Relaxed surfaces of B3Ti2Pt (P-3m1)

Miller indices refer to the conventional cell with roughly a = 3.0 Å, c = 16.0 Å. A slab's termination, or an adsorbate's site, needn't be the most stable one. Unless it was free, the lattice is the bulk crystal's, which may come from another functional.

A (0001) slab (6 B, 2 Pt and 4 Ti atoms), relaxed in RPBE:
12
Lattice="3.0144 0 0 -1.5072 2.6106 0 0 0 28.5983" pbc="T T F"
Pt 1.507 0.87 7.402
Ti 0 0 9.438
B 1.507 0.87 11.039
B 0 1.74 11.024
Ti 0 0 12.66
B 1.507 0.87 14.301
B 0 1.74 14.298
Ti 0 0 15.939
B 1.507 0.87 17.574
B 0 1.74 17.559
Ti 0 0 19.161
Pt 0 1.74 21.196

A (0001) slab with H added as an adsorbate (18 B, 1 H, 6 Pt and 12 Ti atoms), relaxed in RPBE with the first 30 atoms held:
37
Lattice="0 5.2211 0 -4.5216 2.6106 0 0 0 28.5983" pbc="T T F"
Pt -1.507 0.87 6.152
Pt -3.014 3.481 6.152
Pt 0 3.481 6.152
Ti 0 0 8.188
Ti -1.507 2.611 8.188
Ti -3.014 5.221 8.188
B -1.507 0.87 9.789
B -3.014 1.74 9.774
B 0 1.74 9.774
B -3.014 3.481 9.789
B 0 3.481 9.789
B -1.507 4.351 9.774
Ti 0 0 11.41
Ti -1.507 2.611 11.41
Ti -3.014 5.221 11.41
B -3.014 1.74 13.048
B 0 1.74 13.048
B -1.507 4.351 13.048
B -1.507 0.87 13.051
B -3.014 3.481 13.051
B 0 3.481 13.051
Ti 0 0 14.689
Ti -1.507 2.611 14.689
Ti -3.014 5.221 14.689
B -1.507 0.87 16.324
B -3.014 1.74 16.309
B 0 1.74 16.309
B -3.014 3.481 16.324
B 0 3.481 16.324
B -1.507 4.351 16.309
Ti 0 0 17.925
Ti -1.507 2.61 17.895
Ti -3.014 5.221 17.895
Pt -2.901 1.675 19.972
Pt 0 1.87 19.972
Pt -1.62 4.286 19.972
H -0.001 0 20.237

A (0001) slab with H added as an adsorbate (18 B, 1 H, 6 Pt and 12 Ti atoms), relaxed in RPBE with the first 30 atoms held:
37
Lattice="0 5.2211 0 -4.5216 2.6106 0 0 0 28.5983" pbc="T T F"
Pt -1.507 0.87 6.152
Pt -3.014 3.481 6.152
Pt 0 3.481 6.152
Ti 0 0 8.188
Ti -1.507 2.611 8.188
Ti -3.014 5.221 8.188
B -1.507 0.87 9.789
B -3.014 1.74 9.774
B 0 1.74 9.774
B -3.014 3.481 9.789
B 0 3.481 9.789
B -1.507 4.351 9.774
Ti 0 0 11.41
Ti -1.507 2.611 11.41
Ti -3.014 5.221 11.41
B -3.014 1.74 13.048
B 0 1.74 13.048
B -1.507 4.351 13.048
B -1.507 0.87 13.051
B -3.014 3.481 13.051
B 0 3.481 13.051
Ti 0 0 14.689
Ti -1.507 2.611 14.689
Ti -3.014 5.221 14.689
B -1.507 0.87 16.324
B -3.014 1.74 16.309
B 0 1.74 16.309
B -3.014 3.481 16.324
B 0 3.481 16.324
B -1.507 4.351 16.309
Ti 0 0.012 17.916
Ti -1.497 2.605 17.916
Ti -3.025 5.215 17.916
Pt -3.014 1.74 19.977
Pt 0 1.74 20.004
Pt -1.507 4.351 19.977
H 0 1.74 21.645

A (0001) slab with OH added as an adsorbate (18 B, 1 H, 1 O, 6 Pt and 12 Ti atoms), relaxed in RPBE with the first 30 atoms held:
38
Lattice="0 5.2211 0 -4.5216 2.6106 0 0 0 28.5983" pbc="T T F"
Pt -1.507 0.87 6.152
Pt -3.014 3.481 6.152
Pt 0 3.481 6.152
Ti 0 0 8.188
Ti -1.507 2.611 8.188
Ti -3.014 5.221 8.188
B -1.507 0.87 9.789
B -3.014 1.74 9.774
B 0 1.74 9.774
B -3.014 3.481 9.789
B 0 3.481 9.789
B -1.507 4.351 9.774
Ti 0 0 11.41
Ti -1.507 2.611 11.41
Ti -3.014 5.221 11.41
B -3.014 1.74 13.048
B 0 1.74 13.048
B -1.507 4.351 13.048
B -1.507 0.87 13.051
B -3.014 3.481 13.051
B 0 3.481 13.051
Ti 0 0 14.689
Ti -1.507 2.611 14.689
Ti -3.014 5.221 14.689
B -1.507 0.87 16.324
B -3.014 1.74 16.309
B 0 1.74 16.309
B -3.014 3.481 16.324
B 0 3.481 16.324
B -1.507 4.351 16.309
Ti -0.005 0.003 17.898
Ti -1.496 2.625 17.926
Ti -3.022 5.204 17.926
Pt -3.015 1.741 19.924
Pt -0.041 1.68 19.975
Pt -1.476 4.417 19.974
O -0.68 0.4 21.819
H -1.397 0.816 22.33

A (0001) slab with OH added as an adsorbate (18 B, 1 H, 1 O, 6 Pt and 12 Ti atoms), relaxed in RPBE with the first 30 atoms held:
38
Lattice="0 5.2211 0 -4.5216 2.6106 0 0 0 28.5983" pbc="T T F"
Pt -1.507 0.87 6.152
Pt -3.014 3.481 6.152
Pt 0 3.481 6.152
Ti 0 0 8.188
Ti -1.507 2.611 8.188
Ti -3.014 5.221 8.188
B -1.507 0.87 9.789
B -3.014 1.74 9.774
B 0 1.74 9.774
B -3.014 3.481 9.789
B 0 3.481 9.789
B -1.507 4.351 9.774
Ti 0 0 11.41
Ti -1.507 2.611 11.41
Ti -3.014 5.221 11.41
B -3.014 1.74 13.048
B 0 1.74 13.048
B -1.507 4.351 13.048
B -1.507 0.87 13.051
B -3.014 3.481 13.051
B 0 3.481 13.051
Ti 0 0 14.689
Ti -1.507 2.611 14.689
Ti -3.014 5.221 14.689
B -1.507 0.87 16.324
B -3.014 1.74 16.309
B 0 1.74 16.309
B -3.014 3.481 16.324
B 0 3.481 16.324
B -1.507 4.351 16.309
Ti -0.002 0.026 17.917
Ti -1.482 2.596 17.923
Ti -3.037 5.21 17.916
Pt 0 1.746 19.977
Pt -1.498 4.359 19.952
Pt -3.016 6.952 19.952
O -4.309 4.251 22.041
H -0.547 2.041 22.502

A (0001) slab with OH added as an adsorbate (18 B, 1 H, 1 O, 6 Pt and 12 Ti atoms), relaxed in RPBE with the first 30 atoms held:
38
Lattice="0 5.2211 0 -4.5216 2.6106 0 0 0 28.5983" pbc="T T F"
Pt -1.507 0.87 6.152
Pt -3.014 3.481 6.152
Pt 0 3.481 6.152
Ti 0 0 8.188
Ti -1.507 2.611 8.188
Ti -3.014 5.221 8.188
B -1.507 0.87 9.789
B -3.014 1.74 9.774
B 0 1.74 9.774
B -3.014 3.481 9.789
B 0 3.481 9.789
B -1.507 4.351 9.774
Ti 0 0 11.41
Ti -1.507 2.611 11.41
Ti -3.014 5.221 11.41
B -3.014 1.74 13.048
B 0 1.74 13.048
B -1.507 4.351 13.048
B -1.507 0.87 13.051
B -3.014 3.481 13.051
B 0 3.481 13.051
Ti 0 0 14.689
Ti -1.507 2.611 14.689
Ti -3.014 5.221 14.689
B -1.507 0.87 16.324
B -3.014 1.74 16.309
B 0 1.74 16.309
B -3.014 3.481 16.324
B 0 3.481 16.324
B -1.507 4.351 16.309
Ti -4.509 2.603 17.919
Ti -1.507 2.625 17.919
Ti -3.027 5.214 17.919
Pt -2.985 1.724 19.948
Pt -0.029 1.724 19.948
Pt -1.507 4.384 19.948
O -1.507 0.87 21.694
H -1.507 0.87 22.667
